Relaxed structures from a DFT study of the reaction Ni(acac)2* → Ni(CH3C(O)CC(CH3)O)(acac)* + H* on Al/Ni-terminated NiAl(110) precovered with 21.9 Ni per nm²

They can include metastable forms and reference structures, such as a clean host or a free molecule. Learned potentials proposed many of the starting structures, and made any amorphous part.

A slab (Al56Ni92, net moment 6 μB), relaxed in rev-vdW-DF2 with the first 56 atoms held:
148
Lattice="14.112 0 0 -4.704 11.6418 0 0 0 25" pbc="T T F"
Ni 0 0 6
Ni 7.056 0 6
Al 4.704 0.832 6
Al 11.76 0.832 6
Ni 2.352 1.663 6
Ni 9.408 1.663 6
Al 0 2.495 6
Al 7.056 2.495 6
Ni 4.704 3.326 6
Ni 11.76 3.326 6
Al 2.352 4.158 6
Al 9.408 4.158 6
Ni 0 4.989 6
Ni 7.056 4.989 6
Al -2.352 5.821 6
Al 4.704 5.821 6
Ni 2.352 6.652 6
Ni 9.408 6.652 6
Al 0 7.484 6
Al 7.056 7.484 6
Ni -2.352 8.316 6
Ni 4.704 8.316 6
Al 2.352 9.147 6
Al 9.408 9.147 6
Ni 0 9.979 6
Ni 7.056 9.979 6
Al -2.352 10.81 6
Al 4.704 10.81 6
Ni 3.528 0 8.037
Ni 10.584 0 8.037
Al 1.176 0.832 8.037
Al 8.232 0.832 8.037
Ni 5.88 1.663 8.037
Ni 12.936 1.663 8.037
Al 3.528 2.495 8.037
Al 10.584 2.495 8.037
Ni 1.176 3.326 8.037
Ni 8.232 3.326 8.037
Al -1.176 4.158 8.037
Al 5.88 4.158 8.037
Ni 3.528 4.989 8.037
Ni 10.584 4.989 8.037
Al 1.176 5.821 8.037
Al 8.232 5.821 8.037
Ni -1.176 6.652 8.037
Ni 5.88 6.652 8.037
Al 3.528 7.484 8.037
Al 10.584 7.484 8.037
Ni 1.176 8.316 8.037
Ni 8.232 8.316 8.037
Al -1.176 9.147 8.037
Al 5.88 9.147 8.037
Ni -3.528 9.979 8.037
Ni 3.528 9.979 8.037
Al 1.176 10.81 8.037
Al 8.232 10.81 8.037
Al 0.015 2.509 10.046
Al 7.071 2.509 10.046
Al 4.668 5.779 10.044
Al 11.724 5.779 10.044
Ni 2.352 6.653 10.013
Ni 9.408 6.653 10.012
Al 0.035 7.525 10.042
Al 7.091 7.525 10.042
Al -2.368 10.796 10.046
Al 4.689 10.796 10.046
Ni 0.025 0.03 10.122
Ni 7.082 0.03 10.121
Al 4.704 0.831 10.064
Al 11.76 0.831 10.064
Ni 2.326 1.633 10.12
Ni 9.382 1.633 10.119
Ni 4.726 3.329 10.125
Ni 11.782 3.329 10.124
Al 2.372 4.148 10.061
Al 9.428 4.148 10.061
Ni -0.028 4.982 10.076
Ni 7.029 4.982 10.076
Ni -2.324 8.322 10.076
Ni 4.731 8.322 10.076
Al 2.333 9.158 10.06
Al 9.389 9.158 10.06
Ni -0.022 9.975 10.127
Ni 7.034 9.975 10.127
Ni -1.176 6.653 11.846
Ni 5.88 6.653 11.846
Ni 5.916 1.768 11.983
Ni 12.972 1.767 11.983
Ni 1.191 3.339 11.996
Ni 8.247 3.34 11.995
Al 1.162 5.839 12.001
Al 8.217 5.839 12.001
Al 3.543 7.467 12.001
Al 10.6 7.466 12.001
Ni -3.543 9.967 11.997
Ni 3.513 9.968 11.996
Ni -1.212 11.537 11.983
Ni 5.844 11.538 11.983
Al 3.526 2.423 12.094
Al 10.582 2.423 12.093
Ni 3.488 4.959 12.14
Ni 10.543 4.958 12.143
Ni 1.217 8.342 12.131
Ni 8.273 8.342 12.131
Al 1.177 10.881 12.097
Al 8.233 10.88 12.097
Al 1.175 0.832 12.431
Al 8.232 0.832 12.43
Al -1.164 4.253 12.358
Al 5.892 4.253 12.358
Al -1.186 9.053 12.363
Al 5.87 9.054 12.363
Ni 2.352 6.655 13.898
Ni 9.408 6.655 13.897
Ni -2.334 6.59 13.968
Ni 4.721 6.59 13.968
Ni -0.018 6.722 13.966
Ni 7.037 6.722 13.966
Ni 0.002 2.743 14.061
Ni 7.057 2.743 14.06
Ni 2.338 2.792 14.143
Ni 9.393 2.792 14.142
Ni 4.737 2.861 14.066
Ni 11.793 2.861 14.065
Ni 1.146 4.729 14.124
Ni 8.202 4.729 14.124
Ni 3.556 8.584 14.123
Ni 10.613 8.584 14.123
Ni -0.035 10.456 14.072
Ni 2.366 10.524 14.145
Ni 7.02 10.457 14.072
Ni 9.423 10.524 14.144
Ni -2.354 10.57 14.062
Ni 4.701 10.57 14.061
Ni 5.867 0.798 14.172
Ni 12.923 0.799 14.173
Ni 3.539 0.875 14.169
Ni 10.594 0.875 14.169
Ni 3.506 4.743 14.621
Ni 10.562 4.743 14.62
Ni 1.196 8.572 14.607
Ni 8.252 8.572 14.604
Ni -1.123 4.751 14.726
Ni 5.932 4.751 14.725
Ni -1.229 8.562 14.728
Ni 5.826 8.562 14.727
Ni 1.177 0.837 14.769
Ni 8.232 0.837 14.767
